Relaxed structures: Im-3m Na(110) on Cmce CoGe2(110)

8 cells of Na(110) on 3 of CoGe2(110), with [1-10] along [1-10]; the film is strained by +2.4% and +0.1% in the plane and −0.5% along its normal. The learned potential PET-MAD placed the film on the substrate, for up to three pairs of terminations. DFT then relaxed up to 6 Å on each side of the interface, with the rest of the substrate held and the rest of the film rigid, and the same atoms of each slab alone.

The interface (Co30Ge60Na32), relaxed in r2SCAN+rVV10:
122
Lattice="0 6.0557 0 -16.7524 0 0 0 0 35.84" pbc="T T F"
Ge -12.342 5.476 6.891
Ge -6.758 5.476 6.891
Ge -1.173 5.476 6.891
Co -13.96 0.987 7.333
Co -8.376 0.987 7.333
Co -2.791 0.987 7.333
Ge -12.494 2.8 7.606
Ge -6.91 2.8 7.606
Ge -1.325 2.8 7.606
Ge -15.43 2.795 7.691
Ge -9.846 2.795 7.691
Ge -4.262 2.795 7.691
Ge -15.877 0.015 8.243
Ge -10.293 0.015 8.243
Ge -4.709 0.015 8.243
Co -14.004 4.623 8.321
Co -8.42 4.623 8.321
Co -2.836 4.623 8.321
Ge -13.066 0.555 9.393
Ge -7.482 0.555 9.393
Ge -1.898 0.555 9.393
Co -11.177 2.017 9.624
Co -5.593 2.017 9.624
Co -0.009 2.017 9.624
Ge -15.372 3.929 10.146
Ge -12.584 3.928 10.121
Ge -9.788 3.929 10.146
Ge -7 3.928 10.121
Ge -4.204 3.929 10.146
Ge -1.415 3.928 10.121
Co -11.173 5.817 10.702
Co -5.589 5.817 10.702
Co -0.004 5.817 10.702
Ge -14.863 1.302 10.928
Ge -9.279 1.302 10.928
Ge -3.695 1.302 10.928
Ge -12.059 1.794 11.854
Ge -6.474 1.794 11.854
Ge -0.89 1.794 11.854
Co -13.96 3.315 12.031
Co -8.376 3.315 12.031
Co -2.792 3.315 12.031
Ge -15.356 5.22 12.604
Ge -12.564 5.229 12.62
Ge -9.772 5.22 12.604
Ge -6.98 5.229 12.62
Ge -4.188 5.22 12.604
Ge -1.396 5.229 12.62
Co -13.968 1.08 13.205
Co -8.38 1.081 13.189
Co -2.794 1.078 13.209
Ge -15.861 2.584 13.41
Ge -10.272 2.592 13.393
Ge -4.684 2.589 13.396
Ge -13.065 3.081 14.323
Ge -7.482 3.082 14.316
Ge -1.897 3.076 14.33
Co -11.162 4.595 14.544
Co -5.58 4.598 14.543
Co -0.002 4.592 14.545
Ge -6.955 0.44 15.05
Ge -15.348 0.434 15.098
Ge -12.546 0.436 15.072
Ge -9.753 0.431 15.066
Ge -4.157 0.419 15.088
Ge -1.375 0.435 15.11
Co -11.146 2.352 15.649
Co -5.571 2.354 15.647
Co -16.749 2.354 15.684
Ge -14.872 3.85 15.847
Ge -3.698 3.858 15.849
Ge -9.271 3.847 15.853
Co -13.912 5.8 16.938
Co -8.312 5.797 16.901
Ge -0.846 4.307 17.004
Ge -11.969 4.38 16.954
Ge -6.424 4.358 16.979
Co -2.722 5.777 16.983
Ge -6.997 1.633 17.449
Ge -12.527 1.613 17.479
Ge -9.77 1.588 17.533
Ge -4.24 1.568 17.514
Ge -15.356 1.601 17.581
Ge -1.355 1.589 17.583
Co -13.886 3.431 17.906
Co -2.843 3.386 17.952
Co -8.379 3.453 17.975
Ge -15.534 4.973 18.484
Ge -4.412 5.045 18.49
Ge -9.981 5.13 18.467
Na -12.66 5.784 19.715
Na -7.346 5.844 19.757
Na -5.818 2.933 19.925
Na -10.527 2.747 20.114
Na -1.248 4.069 20.082
Na -3.113 1.015 20.162
Na -16.507 0.912 20.369
Na -14.241 3.103 20.621
Na -10.073 6.023 22.576
Na -5.74 0.197 23.038
Na -7.922 3.098 23.009
Na -3.671 3.342 23.011
Na -14.194 0.146 23.154
Na -16.406 3.284 23.335
Na -1.637 0.294 23.354
Na -12.071 3.086 23.37
Na -16.296 0.201 26.194
Na -12.108 0.201 26.194
Na -7.92 0.201 26.194
Na -3.732 0.201 26.194
Na -14.202 3.229 26.194
Na -10.014 3.229 26.194
Na -5.826 3.229 26.194
Na -1.638 3.229 26.194
Na -14.202 0.205 29.135
Na -10.014 0.205 29.135
Na -5.826 0.205 29.135
Na -1.638 0.205 29.135
Na -16.296 3.233 29.135
Na -12.108 3.233 29.135
Na -7.92 3.233 29.135
Na -3.732 3.233 29.135

The strained slab of Im-3m Na(110) alone (Na32), relaxed in r2SCAN+rVV10:
32
Lattice="0 6.0557 0 -16.7524 0 0 0 0 22.4" pbc="T T F"
Na -16.307 0.214 6.808
Na -12.117 0.206 6.807
Na -7.928 0.208 6.81
Na -3.747 0.199 6.806
Na -14.212 3.235 6.815
Na -10.019 3.236 6.812
Na -5.834 3.236 6.821
Na -1.649 3.239 6.808
Na -14.214 0.213 9.71
Na -10.027 0.209 9.708
Na -5.835 0.213 9.704
Na -1.655 0.209 9.701
Na -16.316 3.242 9.711
Na -12.122 3.245 9.713
Na -7.936 3.245 9.718
Na -3.742 3.234 9.71
Na -16.304 0.215 12.653
Na -12.116 0.215 12.653
Na -7.928 0.215 12.653
Na -3.74 0.215 12.653
Na -14.21 3.242 12.653
Na -10.022 3.242 12.653
Na -5.834 3.242 12.653
Na -1.646 3.242 12.653
Na -14.21 0.219 15.594
Na -10.022 0.219 15.594
Na -5.834 0.219 15.594
Na -1.646 0.219 15.594
Na -16.304 3.247 15.594
Na -12.116 3.247 15.594
Na -7.928 3.247 15.594
Na -3.74 3.247 15.594

The interface (Co30Ge60Na32), relaxed in r2SCAN+rVV10:
122
Lattice="0 6.0557 0 -16.7524 0 0 0 0 35.84" pbc="T T F"
Ge -15.3 0.252 6.661
Ge -9.716 0.252 6.661
Ge -4.132 0.252 6.661
Ge -12.832 0.577 7.248
Ge -7.248 0.577 7.248
Ge -1.664 0.577 7.248
Co -16.706 2.073 7.652
Co -11.121 2.073 7.652
Co -5.537 2.073 7.652
Ge -15.331 3.969 7.982
Ge -9.746 3.969 7.982
Ge -4.162 3.969 7.982
Ge -12.557 3.941 8.068
Ge -6.973 3.941 8.068
Ge -1.389 3.941 8.068
Co -16.749 5.832 8.752
Co -11.165 5.832 8.752
Co -5.581 5.832 8.752
Ge -14.839 1.329 8.936
Ge -9.255 1.329 8.936
Ge -3.671 1.329 8.936
Ge -12.043 1.804 9.805
Ge -6.459 1.804 9.805
Ge -0.875 1.804 9.805
Co -13.954 3.313 10.015
Co -8.37 3.313 10.015
Co -2.786 3.313 10.015
Ge -15.357 5.179 10.565
Ge -12.565 5.201 10.58
Ge -9.773 5.179 10.565
Ge -6.981 5.201 10.58
Ge -4.189 5.179 10.565
Ge -1.397 5.201 10.58
Co -13.95 1.055 11.173
Co -8.366 1.055 11.173
Co -2.782 1.055 11.173
Ge -15.864 2.597 11.382
Ge -10.28 2.597 11.382
Ge -4.696 2.597 11.382
Ge -13.075 3.075 12.272
Ge -7.491 3.075 12.272
Ge -1.907 3.075 12.272
Co -11.168 4.601 12.477
Co -5.584 4.601 12.477
Co 0 4.601 12.477
Ge -15.356 0.451 13.05
Ge -9.772 0.451 13.05
Ge -4.188 0.451 13.05
Ge -12.564 0.459 13.066
Ge -6.98 0.459 13.066
Ge -1.396 0.459 13.066
Co -11.166 2.367 13.65
Co 0.002 2.367 13.649
Co -5.578 2.365 13.658
Ge -14.842 3.891 13.84
Ge -9.256 3.887 13.833
Ge -3.671 3.887 13.849
Ge -12.029 4.364 14.769
Ge -6.436 4.371 14.756
Ge -0.867 4.356 14.771
Co -13.96 5.87 15.021
Co -8.384 5.875 14.979
Co -2.792 5.87 15.019
Ge -15.386 1.687 15.525
Ge -12.576 1.712 15.507
Ge -9.8 1.702 15.534
Ge -7.005 1.743 15.513
Ge -1.432 1.715 15.494
Ge -4.234 1.717 15.574
Co -13.977 3.59 16.081
Co -8.405 3.599 16.078
Co -2.829 3.596 16.11
Ge -15.806 5.11 16.411
Ge -10.23 5.141 16.392
Ge -4.634 5.199 16.399
Ge -7.463 5.546 17.121
Co -0.1 0.992 17.328
Ge -1.883 5.488 17.276
Ge -13.089 5.571 17.257
Co -11.225 1.032 17.379
Co -5.71 1.106 17.438
Ge -12.628 2.873 17.948
Ge -15.404 2.811 17.964
Ge -1.48 2.811 17.955
Ge -9.839 2.903 17.99
Ge -7.089 2.951 18.027
Ge -4.29 2.989 18.038
Co -0.089 4.639 18.425
Co -11.302 4.746 18.407
Co -5.728 4.853 18.386
Na -3.647 0.544 19.596
Na -8.325 0.633 19.669
Na -14.153 4.39 20.128
Na -12.033 1.031 20.2
Na -16.527 1.092 20.182
Na -2.132 3.914 20.577
Na -5.843 3.261 20.728
Na -9.807 3.861 20.769
Na -5.882 0.424 22.964
Na -16.355 3.829 23.172
Na -10.027 0.665 23.302
Na -1.784 0.694 23.274
Na -14.286 0.789 23.327
Na -12.223 3.788 23.342
Na -7.921 3.564 23.634
Na -3.826 3.599 23.625
Na -16.364 0.676 26.408
Na -12.175 0.676 26.408
Na -7.987 0.676 26.408
Na -3.799 0.676 26.408
Na -14.27 3.704 26.408
Na -10.081 3.704 26.408
Na -5.893 3.704 26.408
Na -1.705 3.704 26.408
Na -14.269 0.68 29.35
Na -10.081 0.68 29.35
Na -5.893 0.68 29.35
Na -1.705 0.68 29.35
Na -16.363 3.708 29.35
Na -12.175 3.708 29.35
Na -7.987 3.708 29.35
Na -3.799 3.708 29.35

The interface (Co30Ge60Na32), relaxed in r2SCAN+rVV10:
122
Lattice="0 6.0557 0 -16.7524 0 0 0 0 35.84" pbc="T T F"
Co -14.021 1.006 6.821
Co -8.437 1.006 6.821
Co -2.853 1.006 6.821
Ge -15.482 2.824 7.167
Ge -12.584 2.848 7.177
Ge -9.898 2.824 7.167
Ge -7 2.848 7.177
Ge -4.313 2.824 7.167
Ge -1.416 2.848 7.177
Co -14.062 4.626 7.837
Co -8.478 4.626 7.837
Co -2.894 4.626 7.837
Ge -15.757 0.185 8.046
Ge -10.173 0.185 8.046
Ge -4.589 0.185 8.046
Ge -13.017 0.534 8.802
Ge -7.433 0.534 8.802
Ge -1.849 0.534 8.802
Co -11.19 2.037 9.157
Co -5.606 2.037 9.157
Co -0.022 2.037 9.157
Ge -12.601 3.961 9.632
Ge -7.017 3.961 9.632
Ge -1.433 3.961 9.632
Ge -15.376 3.914 9.674
Ge -9.792 3.914 9.674
Ge -4.207 3.914 9.674
Co -11.176 5.816 10.233
Co -5.592 5.816 10.233
Co -0.008 5.816 10.233
Ge -14.813 1.311 10.454
Ge -9.229 1.311 10.454
Ge -3.644 1.311 10.454
Ge -12.057 1.792 11.372
Ge -6.472 1.792 11.372
Ge -0.888 1.792 11.372
Co -13.958 3.334 11.554
Co -8.374 3.334 11.554
Co -2.79 3.334 11.554
Ge -15.356 5.22 12.127
Ge -12.564 5.229 12.143
Ge -9.772 5.22 12.127
Ge -6.98 5.229 12.143
Ge -4.188 5.22 12.127
Ge -1.396 5.229 12.143
Co -13.96 1.078 12.716
Co -8.376 1.078 12.716
Co -2.792 1.078 12.716
Ge -15.867 2.605 12.92
Ge -10.283 2.605 12.92
Ge -4.699 2.605 12.92
Ge -13.072 3.063 13.823
Ge -7.487 3.069 13.818
Ge -1.909 3.074 13.825
Co -16.747 4.585 14.044
Co -11.159 4.578 14.053
Co -5.569 4.587 14.058
Ge -9.763 0.444 14.623
Ge -6.97 0.443 14.596
Ge -4.169 0.449 14.614
Ge -15.346 0.454 14.602
Ge -12.549 0.461 14.61
Ge -1.385 0.459 14.607
Co -11.159 2.341 15.238
Co -5.567 2.349 15.214
Co -16.744 2.356 15.232
Ge -14.841 3.882 15.395
Ge -9.255 3.851 15.406
Ge -3.663 3.874 15.425
Ge -12.038 4.319 16.3
Ge -6.44 4.329 16.309
Ge -0.869 4.356 16.31
Co -13.915 5.846 16.469
Co -8.343 5.806 16.491
Co -2.748 5.843 16.508
Ge -7.026 1.657 17.023
Ge -15.359 1.666 17.139
Ge -12.585 1.724 17.144
Ge -4.229 1.684 17.141
Ge -1.424 1.694 17.083
Ge -9.802 1.642 17.198
Co -8.334 3.494 17.554
Co -2.763 3.537 17.601
Co -13.979 3.565 17.579
Ge -15.714 5.182 17.909
Ge -10.079 5.085 17.982
Ge -4.514 5.194 17.979
Ge -12.687 5.465 18.536
Ge -7.148 5.314 18.628
Ge -1.6 5.35 18.677
Na -16.638 3.001 19.629
Na -6.209 1.852 19.832
Na -2.819 1.659 19.904
Na -12.885 3.056 20.196
Na -10.618 0.666 20.32
Na -8.956 3.663 20.403
Na -14.877 0.156 20.485
Na -4.091 4.623 20.731
Na -0.518 0.535 22.978
Na -8.522 0.702 23.129
Na -15.029 3.46 23.217
Na -12.817 0.537 23.3
Na -4.501 0.868 23.307
Na -6.555 3.767 23.292
Na -10.8 3.582 23.352
Na -2.261 3.591 23.375
Na -14.942 0.644 26.301
Na -10.754 0.644 26.301
Na -6.566 0.644 26.301
Na -2.378 0.644 26.301
Na -12.848 3.672 26.301
Na -8.66 3.672 26.301
Na -4.472 3.672 26.301
Na -0.284 3.672 26.301
Na -12.848 0.648 29.243
Na -8.66 0.648 29.243
Na -4.472 0.648 29.243
Na -0.284 0.648 29.243
Na -14.942 3.676 29.243
Na -10.754 3.676 29.243
Na -6.566 3.676 29.243
Na -2.378 3.676 29.243
